Relaxed surfaces of InNaS2 (P-4m2)

Miller indices refer to the conventional cell with roughly a = 4.2 Å, c = 6.3 Å. A slab's termination, or an adsorbate's site, needn't be the most stable one. Unless it was free, the lattice is the bulk crystal's, which may come from another functional.

A (113) slab (14 In, 14 Na and 28 S atoms), relaxed in r2SCAN with the first 22 atoms held:
56
Lattice="11.1473 0 0 -2.8729 10.9474 0 0 0 27.0328" pbc="T T F"
S 8.489 0.765 11.486
S 7.053 6.239 11.486
In 9.367 5.383 11.772
In 7.93 10.857 11.772
S 1.251 1.791 12.058
S -0.185 7.265 12.058
Na 3.793 0.995 12.644
Na 2.357 6.469 12.644
S 5.616 2.937 13.231
S 4.18 8.41 13.231
In 7.93 2.081 13.516
In 6.494 7.555 13.516
S 9.526 3.962 13.802
S 8.089 9.436 13.802
Na 0.92 3.167 14.389
Na -0.516 8.641 14.389
S 2.744 5.108 14.975
S 1.307 10.582 14.975
In 5.057 4.253 15.261
In 3.621 9.726 15.261
S 8.089 0.66 15.547
S 6.653 6.134 15.547
Na -1.328 10.243 7.411
S 1.752 1.961 8.009
S 0.124 7.667 7.957
S 4.259 8.28 8.426
S 5.786 2.886 8.541
In 2.336 6.994 8.743
In 3.958 1.514 8.914
Na 6.701 7.452 9.104
Na 8.244 2.154 9.18
S 9.905 4.239 9.646
S 8.407 9.585 9.679
In 0.95 3.242 10.022
In -0.477 8.706 10.117
S 2.644 5.071 10.266
S 1.274 10.491 10.379
Na 3.925 9.696 10.744
Na 5.286 4.3 10.813
Na 7.694 10.782 16.248
Na 9.128 5.211 16.263
S -0.128 7.212 16.654
S 1.373 1.797 16.767
In 2.269 6.513 16.909
In 3.75 1.041 17.016
S 5.192 2.976 17.381
S 3.794 8.395 17.357
Na 7.712 2.027 17.876
Na 6.26 7.304 17.918
In -0.933 9.013 18.131
In 0.691 3.631 18.277
S 7.941 9.267 18.502
S 9.537 3.835 18.59
S 0.769 10.484 19.035
S 2.288 5.306 19.064
Na 2.253 8.257 19.629
